Crystal record: AgP2F12 (P-1)

The starting structure is a guess, made by putting other elements into another crystal's structure, and relaxing or resizing it with learned potentials.

How was it computed?
We optimised the atoms and lattice with plane-wave r2SCAN+D3(BJ) in our DFT code, keeping the symmetry. For comparison we relaxed it with rVV10 (our DFT code).

Computing times, on virtual CPUs of a shared AMD EPYC server
Method | k-points | One run
r2SCAN+D3(BJ) (our DFT code) | 8×8×4 | 92 s on 2 CPUs
r2SCAN+D3(BJ) (VASP) | 8×8×4 | not given
rVV10 (our DFT code) | 8×8×4 | 2.3 min on 1 CPU
r2SCAN (our DFT code) | 8×8×4 | 2.1 min on 1 CPU
HSE06+D3(BJ) (our DFT code) | 8×8×4 | 2 min on 8 CPUs
One run is the wall time to compute the 15-atom cell from scratch, at fixed geometry with those k-points, plus any analysis of its bands, orbitals and charges, which differs between methods.

The formation energy's elemental references include orthorhombic P. The density of states is a broadened average over interpolated bands, and can be 20% or more from the value at the Fermi level itself. A review of the runs doubts the density of states from rVV10 (our DFT code), r2SCAN+D3(BJ) (our DFT code) and r2SCAN (our DFT code), as the average over energy may be far from the value at the Fermi level itself, and can even change the other way.

What does the calculation predict?
Property | r2SCAN+D3(BJ) | rVV10
Formation energy (eV/atom) | −2.460 | −2.272
Volume per atom (Å³) | 12.13 | 12.50
Bulk modulus (GPa) | n/a | 19
Density of states within 0.4 eV of E_F (states/eV per atom) | 0.20 | 0.22
Shear modulus (GPa) | n/a | 8
Highest phonon at Γ (cm⁻¹) | n/a | 850

It has no band gap in r2SCAN+D3(BJ), and the states at the Fermi level are mainly Ag d and F p. It has none in HSE06+D3(BJ) either.

What is known of its stability?
At 0 K, rVV10 finds no imaginary vibration at the zone centre.

Where are the atoms?
The crystal is triclinic (P-1). Its primitive cell in extended XYZ format, in Å:
15
Lattice="4.9942 -0.066 0.0713 2.0628 4.6094 0.0803 0.238 2.0871 7.885" pbc="T T T"
F 1.117 1.889 2.073
F 6.178 4.741 5.963
F 1.768 2.727 5.131
F 5.527 3.904 2.905
F 1.957 3.238 7.388
F 5.338 3.392 0.649
F 3.068 4.589 4.601
F 4.227 2.042 3.436
F 3.223 5.083 6.873
F 4.072 1.547 1.164
F 3.478 3.583 1.929
F 3.817 3.048 6.108
P 2.482 3.907 5.867
P 4.813 2.724 2.17
Ag 0 0 0